Relaxed structures from a DFT study of these cases:
- the reaction O-H* + HfCp(NMe2)3 → O-Hf(C5H5)(NMe2)2* + HNMe2 (HfCp(NMe2)3 = (cyclopentadienyl)tris(dimethylamido)hafnium) on β-Si3N4(0001) with 6.0 OH and 6.0 NH per nm²
- the reaction O-H* + HfCp(NMe2)3 → O-Hf(NMe2)3* + CpH (HfCp(NMe2)3 = (cyclopentadienyl)tris(dimethylamido)hafnium) on β-Si3N4(0001) with 6.0 OH and 6.0 NH per nm²
- (cyclopentadienyl)tris(dimethylamido)hafnium adsorbed on β-Si3N4(0001) with 6.0 OH and 6.0 NH per nm²

They can include metastable forms and reference structures, such as a clean host or a free molecule. Learned potentials proposed many of the starting structures, and made any amorphous part.

A slab (C11H59HfN63O9Si45), relaxed in r2SCAN+rVV10 with the first 60 atoms held:
188
Lattice="13.1581 0 0 -6.5791 11.3953 0 0 0 30" pbc="T T F"
H 10.907 0.976 6
H 6.859 1.361 6
H 1.971 1.461 6
H 4.328 4.775 6
H 0.28 5.159 6
H 8.55 5.26 6
H -2.251 8.573 6
H 6.859 8.958 6
H 1.971 9.058 6
H 4.546 1.866 6.36
H -0.657 2.727 6.36
H 9.268 3.005 6.359
H -2.033 5.664 6.36
H 5.922 6.525 6.36
H 2.69 6.803 6.359
H 4.546 9.463 6.36
H -0.657 10.323 6.36
H -3.89 10.602 6.359
N 8.772 0 7.197
Si 10.487 0.212 7.197
Si 7.731 1.378 7.197
Si 1.52 2.207 7.197
N -0.203 2.392 7.197
N 4.609 2.426 7.197
N 8.752 2.779 7.197
N 2.193 3.798 7.197
Si 3.908 4.011 7.197
Si 1.152 5.177 7.197
Si 8.099 6.006 7.197
N -1.97 6.225 7.197
N 6.376 6.19 7.197
N 2.173 6.577 7.197
N -4.386 7.597 7.197
Si -2.672 7.809 7.197
Si 7.731 8.975 7.197
Si 1.52 9.804 7.197
N -0.203 9.989 7.197
N 4.609 10.023 7.197
N -4.406 10.375 7.197
N 4.386 0 8.649
N 10.985 1.02 8.649
N 1.97 1.372 8.649
N 6.782 1.406 8.649
Si 5.059 1.591 8.649
Si -1.152 2.42 8.649
Si 9.251 3.586 8.649
N -2.193 3.798 8.649
N 4.406 4.818 8.649
N 0.203 5.205 8.649
N 8.549 5.171 8.649
Si -1.52 5.39 8.649
Si 5.427 6.218 8.649
Si 2.672 7.384 8.649
N 4.386 7.597 8.649
N -2.173 8.617 8.649
N 1.97 8.969 8.649
N 6.782 9.003 8.649
Si 5.059 9.188 8.649
Si -1.152 10.017 8.649
Si -3.908 11.183 8.649
N 8.771 0 10.117
Si 10.491 0.199 10.098
Si 7.74 1.391 10.098
Si 1.505 2.209 10.097
N -0.221 2.395 10.1
N 4.614 2.409 10.1
N 8.766 2.791 10.099
N 2.193 3.798 10.119
Si 3.913 3.996 10.098
Si 1.161 5.189 10.098
Si 8.083 6.008 10.098
N -1.965 6.207 10.1
N 6.357 6.196 10.1
N 2.186 6.59 10.101
N -4.386 7.597 10.12
Si -2.665 7.795 10.099
Si 7.74 8.989 10.097
Si 1.503 9.806 10.098
N -0.222 9.994 10.102
N 4.611 10.005 10.1
N -4.391 10.388 10.101
N 1.946 1.376 11.546
N 6.8 1.43 11.549
N 4.414 4.794 11.549
N 0.221 5.226 11.55
N 8.523 5.174 11.549
N 6.798 9.027 11.546
N 10.995 0.992 11.55
Si 5.08 1.589 11.565
Si -1.163 2.401 11.565
Si 9.248 3.606 11.561
Si -1.499 5.383 11.562
Si 5.413 6.203 11.564
Si 2.662 7.403 11.566
N -2.164 8.59 11.551
N 1.94 8.973 11.551
Si 5.077 9.183 11.561
Si -1.167 10.002 11.566
Si -3.913 11.201 11.567
N 4.386 0.001 11.664
N -2.19 3.796 11.659
N 4.384 7.597 11.665
Si 10.469 0.224 13.018
Si 7.737 1.365 13.013
Si 1.538 2.217 13.01
N -0.163 2.41 12.965
N 4.573 2.448 12.969
N 8.765 2.737 12.965
Si 3.891 4.021 13.017
Si 1.15 5.155 13.018
Si 8.114 6.013 13.017
N -2.014 6.236 12.966
N 6.411 6.215 12.969
N 2.174 6.533 12.972
Si -2.69 7.812 13.016
Si 7.731 8.955 13.012
Si 1.531 9.818 13.017
N -0.172 10.018 12.975
N 4.566 10.039 12.974
N -4.4 10.328 12.972
N 8.772 0.001 13.132
N 2.194 3.799 13.142
N 8.769 7.595 13.146
H 4.132 1.827 13.648
H 9.53 2.65 13.634
H -2.471 5.615 13.633
H 2.942 6.443 13.637
H 6.106 6.927 13.633
H 4.075 9.421 13.621
H -3.64 10.252 13.649
H -0.484 10.724 13.643
H -0.487 3.089 13.652
H 5.965 9.529 14.146
H 1.878 0.454 14.296
O 10.892 1.085 14.336
O 6.781 1.333 14.329
O 2.07 1.403 14.318
H 6.047 1.964 14.29
H 8.445 4.24 14.263
O 4.342 4.891 14.323
O 0.175 5.112 14.326
H 5.261 5.194 14.26
O 8.637 5.189 14.324
H -0.55 5.755 14.267
H 1.864 8.045 14.26
O -2.231 8.662 14.328
O 6.717 8.925 14.291
H -1.32 8.99 14.258
O 2.059 8.994 14.323
H 11.827 1.326 14.378
H 4.428 0.201 15.205
H 6.735 10.779 15.993
H 3.689 2.426 16.103
H -4.303 7.711 16.268
H -2.077 10.228 16.326
C -1.948 11.307 16.257
H 5.686 0.16 16.445
H 0.997 1.892 16.48
H 7.39 8.568 16.744
C -6.41 11.275 16.953
C 3.922 2.026 17.103
C 8.309 8.129 17.127
N 3.744 0.591 17.168
C 0.608 1.2 17.211
H 4.958 2.31 17.341
H -2.236 8.08 17.455
H 3.272 2.539 17.817
H 8.046 7.282 17.781
N -4.047 9.107 17.83
C 6.366 10.69 18.186
C -2.817 8.482 18.299
H 5.996 9.685 18.325
Hf -4.266 11.078 18.308
C 0.513 1.423 18.604
H -2.189 9.198 18.833
H -3.027 7.644 18.979
H 0.787 2.329 19.124
C 0 0.246 19.205
H 4.727 1.119 19.749
N -3.431 11.204 20.169
H 12.977 0.104 20.259
C 4.276 0.603 20.598
H -4.839 9.843 20.937
H -1.524 11.371 21.061
H 3.989 1.359 21.346
C -4.023 10.487 21.278
H -3.284 9.838 21.773
H -4.428 11.163 22.048

A slab (H36N60O9Si45), relaxed in r2SCAN+rVV10 with the first 60 atoms held:
150
Lattice="13.1581 0 0 -6.5791 11.3953 0 0 0 30" pbc="T T F"
H 10.907 0.976 6
H 6.859 1.361 6
H 1.971 1.461 6
H 4.328 4.775 6
H 0.28 5.159 6
H 8.55 5.26 6
H -2.251 8.573 6
H 6.859 8.958 6
H 1.971 9.058 6
H 4.546 1.866 6.36
H -0.657 2.727 6.36
H 9.268 3.005 6.359
H -2.033 5.664 6.36
H 5.922 6.525 6.36
H 2.69 6.803 6.359
H 4.546 9.463 6.36
H -0.657 10.323 6.36
H -3.89 10.602 6.359
N 8.772 0 7.197
Si 10.487 0.212 7.197
Si 7.731 1.378 7.197
Si 1.52 2.207 7.197
N -0.203 2.392 7.197
N 4.609 2.426 7.197
N 8.752 2.779 7.197
N 2.193 3.798 7.197
Si 3.908 4.011 7.197
Si 1.152 5.177 7.197
Si 8.099 6.006 7.197
N -1.97 6.225 7.197
N 6.376 6.19 7.197
N 2.173 6.577 7.197
N -4.386 7.597 7.197
Si -2.672 7.809 7.197
Si 7.731 8.975 7.197
Si 1.52 9.804 7.197
N -0.203 9.989 7.197
N 4.609 10.023 7.197
N -4.406 10.375 7.197
N 4.386 0 8.649
N 10.985 1.02 8.649
N 1.97 1.372 8.649
N 6.782 1.406 8.649
Si 5.059 1.591 8.649
Si -1.152 2.42 8.649
Si 9.251 3.586 8.649
N -2.193 3.798 8.649
N 4.406 4.818 8.649
N 0.203 5.205 8.649
N 8.549 5.171 8.649
Si -1.52 5.39 8.649
Si 5.427 6.218 8.649
Si 2.672 7.384 8.649
N 4.386 7.597 8.649
N -2.173 8.617 8.649
N 1.97 8.969 8.649
N 6.782 9.003 8.649
Si 5.059 9.188 8.649
Si -1.152 10.017 8.649
Si -3.908 11.183 8.649
Si 10.495 0.199 10.098
Si 7.739 1.386 10.1
Si 1.505 2.208 10.101
N -0.221 2.397 10.099
N 4.617 2.413 10.101
N 8.763 2.789 10.101
N 2.19 3.798 10.117
Si 3.91 4.001 10.098
Si 1.16 5.189 10.098
Si 8.082 6.008 10.098
N -1.969 6.206 10.099
N 6.357 6.196 10.099
N 2.184 6.591 10.099
N -4.387 7.597 10.121
Si -2.666 7.795 10.097
Si 7.742 8.99 10.098
Si 1.507 9.805 10.096
N -0.218 9.992 10.097
N 4.616 10.006 10.101
N -4.39 10.39 10.102
N 2.196 11.394 10.121
N 11 0.995 11.549
N 4.388 4.816 11.539
N 0.217 5.231 11.549
N 8.52 5.173 11.549
N -2.162 8.59 11.547
N 1.947 8.972 11.546
N 6.803 9.026 11.55
N 1.945 1.377 11.552
N 6.801 1.405 11.557
Si 5.076 1.596 11.568
Si -1.158 2.407 11.565
Si 9.243 3.605 11.563
Si -1.502 5.385 11.563
Si 5.41 6.204 11.561
Si 2.668 7.4 11.562
Si 5.084 9.184 11.563
Si -1.166 10.002 11.556
Si -3.909 11.206 11.567
N 4.392 0.001 11.659
N 10.963 3.797 11.665
N 4.387 7.601 11.663
N 4.591 2.488 12.931
Si 10.482 0.22 13.013
Si 7.735 1.354 13.004
Si 1.554 2.218 13.027
N -0.159 2.422 12.967
N 8.758 2.73 12.974
Si 3.89 4.027 13.012
Si 1.149 5.162 13.017
Si 8.112 6.016 13.015
N -2.015 6.242 12.968
N 6.411 6.218 12.963
N 2.174 6.541 12.973
Si -2.69 7.819 13.014
Si 7.734 8.957 13.017
Si 1.542 9.811 13.009
N -0.163 10.009 12.962
N 4.577 10.04 12.972
N -4.397 10.329 12.968
N 2.191 3.808 13.142
N -4.386 7.595 13.147
N 2.205 11.392 13.148
H 9.543 2.628 13.618
H -0.462 3.138 13.628
H -2.481 5.622 13.63
H 2.95 6.435 13.628
H 6.096 6.915 13.636
H 4.111 9.419 13.633
H -3.638 10.259 13.644
H -0.486 10.721 13.614
H 4.601 1.96 13.796
H 11.844 1.416 14.242
H 8.442 4.228 14.219
H -0.563 5.764 14.241
H 1.877 8.036 14.243
H -1.302 8.984 14.231
H 1.838 0.447 14.279
O 10.929 1.094 14.319
O 6.715 1.312 14.301
O 2.03 1.394 14.347
O 4.331 4.9 14.32
O 0.166 5.127 14.319
H 5.262 5.167 14.28
O 8.633 5.176 14.314
O -2.221 8.684 14.318
O 6.756 8.919 14.323
O 2.055 8.989 14.323
H 6.031 9.561 14.251
H 7.145 1.044 15.119

A slab (C9H52HfN62O9Si45), relaxed in r2SCAN+rVV10 with the first 60 atoms held:
178
Lattice="13.1581 0 0 -6.5791 11.3953 0 0 0 30" pbc="T T F"
H 10.907 0.976 6
H 6.859 1.361 6
H 1.971 1.461 6
H 4.328 4.775 6
H 0.28 5.159 6
H 8.55 5.26 6
H -2.251 8.573 6
H 6.859 8.958 6
H 1.971 9.058 6
H 4.546 1.866 6.36
H -0.657 2.727 6.36
H 9.268 3.005 6.359
H -2.033 5.664 6.36
H 5.922 6.525 6.36
H 2.69 6.803 6.359
H 4.546 9.463 6.36
H -0.657 10.323 6.36
H -3.89 10.602 6.359
N 8.772 0 7.197
Si 10.487 0.212 7.197
Si 7.731 1.378 7.197
Si 1.52 2.207 7.197
N -0.203 2.392 7.197
N 4.609 2.426 7.197
N 8.752 2.779 7.197
N 2.193 3.798 7.197
Si 3.908 4.011 7.197
Si 1.152 5.177 7.197
Si 8.099 6.006 7.197
N -1.97 6.225 7.197
N 6.376 6.19 7.197
N 2.173 6.577 7.197
N -4.386 7.597 7.197
Si -2.672 7.809 7.197
Si 7.731 8.975 7.197
Si 1.52 9.804 7.197
N -0.203 9.989 7.197
N 4.609 10.023 7.197
N -4.406 10.375 7.197
N 4.386 0 8.649
N 10.985 1.02 8.649
N 1.97 1.372 8.649
N 6.782 1.406 8.649
Si 5.059 1.591 8.649
Si -1.152 2.42 8.649
Si 9.251 3.586 8.649
N -2.193 3.798 8.649
N 4.406 4.818 8.649
N 0.203 5.205 8.649
N 8.549 5.171 8.649
Si -1.52 5.39 8.649
Si 5.427 6.218 8.649
Si 2.672 7.384 8.649
N 4.386 7.597 8.649
N -2.173 8.617 8.649
N 1.97 8.969 8.649
N 6.782 9.003 8.649
Si 5.059 9.188 8.649
Si -1.152 10.017 8.649
Si -3.908 11.183 8.649
Si 10.493 0.198 10.094
Si 7.738 1.384 10.108
Si 1.505 2.209 10.099
N -0.22 2.403 10.095
N 4.618 2.412 10.103
N 8.759 2.791 10.103
N 2.191 3.799 10.118
Si 3.911 4 10.097
Si 1.159 5.189 10.098
Si 8.083 6.008 10.099
N -1.968 6.207 10.099
N 6.358 6.196 10.1
N 2.184 6.59 10.099
N -4.386 7.597 10.122
Si -2.665 7.797 10.098
Si 7.742 8.99 10.097
Si 1.506 9.806 10.096
N -0.219 9.991 10.098
N 4.615 10.006 10.099
N -4.391 10.39 10.102
N 2.196 11.392 10.116
N 11.003 0.998 11.538
N 4.386 4.819 11.54
N 0.216 5.232 11.549
N 1.944 8.971 11.546
N 6.801 9.023 11.548
N 1.943 1.378 11.551
N 6.807 1.4 11.567
Si 5.089 1.594 11.57
Si -1.166 2.414 11.554
Si 9.232 3.599 11.571
N 8.517 5.174 11.552
Si -1.507 5.385 11.561
Si 5.41 6.205 11.561
Si 2.667 7.402 11.56
N -2.16 8.591 11.55
Si 5.082 9.185 11.56
Si -1.163 10.005 11.56
Si -3.908 11.208 11.566
N 4.392 0.001 11.663
N 10.955 3.8 11.661
N 4.387 7.601 11.664
N 4.596 2.487 12.93
Si 10.48 0.227 13.001
Si 1.542 2.223 13.019
N -0.165 2.443 12.952
N 8.745 2.734 12.984
Si 3.89 4.022 13.008
Si 1.148 5.163 13.016
Si 8.112 6.016 13.017
N -2.018 6.24 12.969
N 6.407 6.216 12.972
N 2.177 6.539 12.973
Si -2.689 7.819 13.015
Si 7.731 8.958 13.015
Si 1.545 9.818 13.01
N -0.163 10.012 12.971
N 4.577 10.043 12.968
N -4.403 10.331 12.966
Si 7.713 1.356 13.059
N 2.191 3.808 13.149
N 2.21 11.393 13.136
N -4.387 7.598 13.152
H 9.523 2.651 13.638
H -0.466 3.162 13.61
H -2.491 5.618 13.624
H 2.957 6.428 13.621
H 6.104 6.936 13.628
H 4.096 9.422 13.619
H -3.642 10.245 13.638
H -0.461 10.748 13.612
H 4.729 1.991 13.804
H 11.883 1.445 14.145
H 5.265 5.198 14.223
H -0.571 5.766 14.223
H 1.884 8.016 14.194
H -1.297 9.015 14.187
H 6.013 9.561 14.219
H 1.781 0.448 14.277
O 10.977 1.108 14.284
O 1.972 1.395 14.348
H 8.433 4.24 14.264
O 4.35 4.885 14.322
O 0.164 5.137 14.319
O 8.643 5.187 14.321
O -2.205 8.685 14.315
O 6.745 8.928 14.316
O 2.059 8.968 14.31
O 6.771 1.293 14.363
H 4.029 0.009 14.982
H 3.08 10.688 15.896
C 4.31 0.279 15.987
H 9.244 1.003 16
H 3.813 2.453 16.054
H 5.882 3.918 16.136
Hf 6.649 1.125 16.388
C 4.217 1.579 16.545
H 7.322 4.883 16.473
C 9.251 0.061 16.561
H -1.531 9.759 16.821
C 6.685 4.079 16.862
C -1.726 10.811 16.957
N 1.34 11.101 17.027
N 7.448 2.862 17.082
H 1.739 9.04 17.099
H 9.949 0.199 17.399
H 9.227 3.833 17.67
C 1.37 9.848 17.744
H 6.219 4.442 17.792
C 4.698 1.512 17.875
C 8.512 3.084 18.038
C 5.1 0.18 18.126
H 0.38 9.574 18.103
H 9.058 2.162 18.236
H 4.759 2.337 18.568
H 2.042 9.908 18.611
H 8.118 3.456 18.996
H -1.052 11.21 19.047

A slab (C6H53HfN63O9Si45), relaxed in r2SCAN+rVV10 with the first 60 atoms held:
177
Lattice="13.1581 0 0 -6.5791 11.3953 0 0 0 30" pbc="T T F"
H 10.907 0.976 6
H 6.859 1.361 6
H 1.971 1.461 6
H 4.328 4.775 6
H 0.28 5.159 6
H 8.55 5.26 6
H -2.251 8.573 6
H 6.859 8.958 6
H 1.971 9.058 6
H 4.546 1.866 6.36
H -0.657 2.727 6.36
H 9.268 3.005 6.359
H -2.033 5.664 6.36
H 5.922 6.525 6.36
H 2.69 6.803 6.359
H 4.546 9.463 6.36
H -0.657 10.323 6.36
H -3.89 10.602 6.359
N 8.772 0 7.197
Si 10.487 0.212 7.197
Si 7.731 1.378 7.197
Si 1.52 2.207 7.197
N -0.203 2.392 7.197
N 4.609 2.426 7.197
N 8.752 2.779 7.197
N 2.193 3.798 7.197
Si 3.908 4.011 7.197
Si 1.152 5.177 7.197
Si 8.099 6.006 7.197
N -1.97 6.225 7.197
N 6.376 6.19 7.197
N 2.173 6.577 7.197
N -4.386 7.597 7.197
Si -2.672 7.809 7.197
Si 7.731 8.975 7.197
Si 1.52 9.804 7.197
N -0.203 9.989 7.197
N 4.609 10.023 7.197
N -4.406 10.375 7.197
N 4.386 0 8.649
N 10.985 1.02 8.649
N 1.97 1.372 8.649
N 6.782 1.406 8.649
Si 5.059 1.591 8.649
Si -1.152 2.42 8.649
Si 9.251 3.586 8.649
N -2.193 3.798 8.649
N 4.406 4.818 8.649
N 0.203 5.205 8.649
N 8.549 5.171 8.649
Si -1.52 5.39 8.649
Si 5.427 6.218 8.649
Si 2.672 7.384 8.649
N 4.386 7.597 8.649
N -2.173 8.617 8.649
N 1.97 8.969 8.649
N 6.782 9.003 8.649
Si 5.059 9.188 8.649
Si -1.152 10.017 8.649
Si -3.908 11.183 8.649
N 8.771 0 10.124
Si 10.492 0.198 10.097
Si 7.742 1.393 10.097
Si 1.512 2.209 10.104
N -0.215 2.39 10.098
N 4.616 2.41 10.099
N 8.77 2.791 10.101
N 2.198 3.799 10.116
Si 3.916 3.997 10.092
Si 1.16 5.185 10.098
Si 8.087 6.007 10.101
N -1.965 6.212 10.1
N 6.36 6.195 10.096
N 2.183 6.589 10.101
N 8.77 7.596 10.114
Si -2.669 7.801 10.1
Si 7.738 8.985 10.096
Si 1.5 9.807 10.098
N -0.225 9.996 10.103
N 4.608 10.003 10.098
N -4.404 10.394 10.102
N 11.001 0.989 11.55
N 6.801 1.43 11.55
N 4.426 4.796 11.538
N 0.221 5.206 11.548
N -2.199 8.618 11.543
N 6.788 8.998 11.536
N 1.96 1.389 11.567
Si 5.079 1.583 11.558
Si -1.162 2.404 11.556
Si 9.255 3.608 11.564
N 8.525 5.171 11.552
Si -1.501 5.398 11.569
Si 5.424 6.209 11.559
Si 2.657 7.402 11.565
N 1.94 8.974 11.551
Si 5.074 9.176 11.556
Si -1.18 10.003 11.564
Si -3.926 11.197 11.574
N 4.378 0.006 11.667
N -2.183 3.798 11.656
N 4.378 7.591 11.666
N -1.984 6.293 12.928
N -4.465 10.339 12.945
Si 10.472 0.218 13.015
Si 7.738 1.359 13.013
Si 1.542 2.214 13.031
N -0.169 2.416 12.975
N 4.575 2.446 12.97
N 8.769 2.728 12.965
Si 3.897 4.025 12.99
Si 1.138 5.159 13.011
Si 8.133 6.006 13.03
N 6.416 6.211 12.968
N 2.162 6.54 12.98
Si -2.695 7.833 13.023
Si 7.722 8.946 13.005
Si 1.526 9.815 13.016
N -0.173 10.018 12.963
N 4.558 10.029 12.969
N 2.206 3.811 13.123
N 8.765 7.595 13.147
N 2.195 11.392 13.158
H 4.099 1.815 13.612
H 9.535 2.649 13.632
H -0.472 3.183 13.577
H 2.946 6.433 13.624
H 6.13 6.952 13.61
H 4.06 9.407 13.607
H -0.499 10.702 13.643
H -1.87 5.797 13.804
H -3.935 10.542 13.785
H 5.957 9.489 14.148
H 11.859 1.437 14.152
H 6.014 1.968 14.193
H 8.422 4.219 14.245
H 5.28 5.239 14.162
H 1.854 8.024 14.208
O 10.96 1.089 14.309
O 6.751 1.344 14.316
O 4.374 4.894 14.296
O 0.135 5.071 14.296
O 8.587 5.169 14.35
O -2.233 8.663 14.349
H -1.304 8.929 14.298
O 6.707 8.88 14.287
O 2.042 8.973 14.319
O 2.013 1.473 14.402
H 0.521 4.558 15.071
H 6.593 10.792 15.704
H 4.446 3.051 15.923
Hf 1.779 1.953 16.325
H 2.936 4.819 16.345
H 1.587 5.944 16.509
H 5.497 1.776 16.566
N 1.046 3.894 16.581
C 6.306 11.001 16.733
C 4.686 2.47 16.821
H 5.223 11.172 16.762
C 1.987 4.982 16.859
H -0.689 5.083 16.853
H -0.941 3.34 17.032
N 0.46 0.757 17.218
C -0.24 4.154 17.229
N 3.517 1.767 17.324
H 6.533 10.106 17.326
H 5.075 3.186 17.559
H 2.186 5.08 17.935
H 4.61 0.228 18.267
H -0.133 4.26 18.318
C 3.833 0.971 18.493
C 0.175 1.077 18.604
H 2.951 0.435 18.845
H 12.275 1.333 18.752
H 0.769 1.938 18.938
H 0.417 0.236 19.268
H 4.207 1.598 19.315

A slab (C6H53HfN63O9Si45), relaxed in r2SCAN+rVV10 with the first 60 atoms held:
177
Lattice="13.1581 0 0 -6.5791 11.3953 0 0 0 30" pbc="T T F"
H 10.907 0.976 6
H 6.859 1.361 6
H 1.971 1.461 6
H 4.328 4.775 6
H 0.28 5.159 6
H 8.55 5.26 6
H -2.251 8.573 6
H 6.859 8.958 6
H 1.971 9.058 6
H 4.546 1.866 6.36
H -0.657 2.727 6.36
H 9.268 3.005 6.359
H -2.033 5.664 6.36
H 5.922 6.525 6.36
H 2.69 6.803 6.359
H 4.546 9.463 6.36
H -0.657 10.323 6.36
H -3.89 10.602 6.359
N 8.772 0 7.197
Si 10.487 0.212 7.197
Si 7.731 1.378 7.197
Si 1.52 2.207 7.197
N -0.203 2.392 7.197
N 4.609 2.426 7.197
N 8.752 2.779 7.197
N 2.193 3.798 7.197
Si 3.908 4.011 7.197
Si 1.152 5.177 7.197
Si 8.099 6.006 7.197
N -1.97 6.225 7.197
N 6.376 6.19 7.197
N 2.173 6.577 7.197
N -4.386 7.597 7.197
Si -2.672 7.809 7.197
Si 7.731 8.975 7.197
Si 1.52 9.804 7.197
N -0.203 9.989 7.197
N 4.609 10.023 7.197
N -4.406 10.375 7.197
N 4.386 0 8.649
N 10.985 1.02 8.649
N 1.97 1.372 8.649
N 6.782 1.406 8.649
Si 5.059 1.591 8.649
Si -1.152 2.42 8.649
Si 9.251 3.586 8.649
N -2.193 3.798 8.649
N 4.406 4.818 8.649
N 0.203 5.205 8.649
N 8.549 5.171 8.649
Si -1.52 5.39 8.649
Si 5.427 6.218 8.649
Si 2.672 7.384 8.649
N 4.386 7.597 8.649
N -2.173 8.617 8.649
N 1.97 8.969 8.649
N 6.782 9.003 8.649
Si 5.059 9.188 8.649
Si -1.152 10.017 8.649
Si -3.908 11.183 8.649
N 8.772 -0.001 10.124
Si 10.492 0.196 10.095
Si 7.743 1.394 10.097
Si 1.513 2.212 10.099
N -0.214 2.393 10.096
N 4.617 2.412 10.098
N 8.771 2.792 10.101
N 2.198 3.801 10.117
Si 3.916 3.998 10.094
Si 1.16 5.186 10.1
Si 8.085 6.006 10.102
N -1.962 6.213 10.101
N 6.358 6.194 10.098
N 2.181 6.591 10.103
N 8.771 7.594 10.116
Si -2.669 7.801 10.101
Si 7.736 8.982 10.098
Si 1.5 9.806 10.099
N -0.225 9.994 10.102
N 4.609 10.002 10.099
N -4.403 10.39 10.1
N 10.999 0.992 11.545
N 6.804 1.432 11.549
N 4.425 4.794 11.545
N -2.198 8.617 11.545
N 6.788 8.989 11.541
N 1.965 1.39 11.552
Si 5.082 1.582 11.554
Si -1.162 2.406 11.551
Si 9.257 3.611 11.562
N 0.223 5.205 11.555
N 8.523 5.173 11.553
Si -1.501 5.401 11.571
Si 5.421 6.209 11.562
Si 2.654 7.402 11.568
N 1.937 8.974 11.554
Si 5.075 9.176 11.559
Si -1.18 10.003 11.563
Si -3.923 11.198 11.565
N 4.381 0.007 11.657
N -2.182 3.801 11.656
N 4.375 7.591 11.67
N -1.985 6.295 12.931
N -4.461 10.339 12.93
Si 10.469 0.22 13.009
Si 7.74 1.367 13.011
Si 1.546 2.201 13.02
N -0.166 2.414 12.969
N 4.581 2.44 12.969
N 8.775 2.732 12.963
Si 3.903 4.017 12.998
Si 1.144 5.149 13.015
Si 8.131 6.01 13.031
N 6.414 6.215 12.972
N 2.16 6.535 12.985
Si -2.697 7.838 13.027
Si 7.723 8.956 13.013
Si 1.525 9.818 13.018
N -0.174 10.022 12.963
N 4.559 10.035 12.965
N 2.209 3.8 13.132
N 8.771 0.001 13.161
N 8.762 7.599 13.154
H 4.105 1.812 13.615
H 9.545 2.647 13.626
H -0.462 3.182 13.571
H 2.944 6.435 13.629
H 6.121 6.948 13.619
H 4.088 9.413 13.621
H -0.505 10.708 13.64
H -1.912 5.785 13.804
H -4.034 10.64 13.797
H 11.858 1.463 14.091
H 6.007 1.989 14.168
H 8.43 4.218 14.237
H 5.289 5.215 14.184
H 1.845 8.027 14.213
H 6.015 9.575 14.21
O 10.968 1.103 14.29
O 2.033 1.414 14.347
O 6.752 1.376 14.313
O 4.382 4.874 14.311
O 0.145 5.049 14.312
O 8.588 5.169 14.349
H -1.297 8.928 14.292
O 6.736 8.931 14.32
O 2.035 8.976 14.323
O -2.226 8.662 14.355
H 0.531 4.511 15.051
H 5.421 0.435 15.998
H -0.463 0.954 16.068
H 2.991 4.775 16.229
Hf 2.142 1.942 16.277
H -2.803 11.227 16.269
H 1.591 5.824 16.441
H 6.309 10.641 16.455
H 5.97 2.774 16.6
N 1.181 3.744 16.617
C 4.559 0.493 16.671
N 4.075 1.867 16.805
C 2.065 4.899 16.799
C 12.988 0.259 16.864
H -0.622 4.8 16.984
H -0.715 3.049 17.224
N 1.183 0.522 17.319
C 5.105 2.768 17.275
H 4.724 3.787 17.345
C -0.071 3.921 17.347
H 4.855 0.074 17.642
H 12.254 0.379 17.673
H 2.32 5.054 17.856
H -4.971 9.948 17.954
H 5.467 2.47 18.269
C -4.962 10.98 18.331
H 0.105 4.064 18.421
H -3.951 11.216 18.664
H -5.622 11.017 19.209
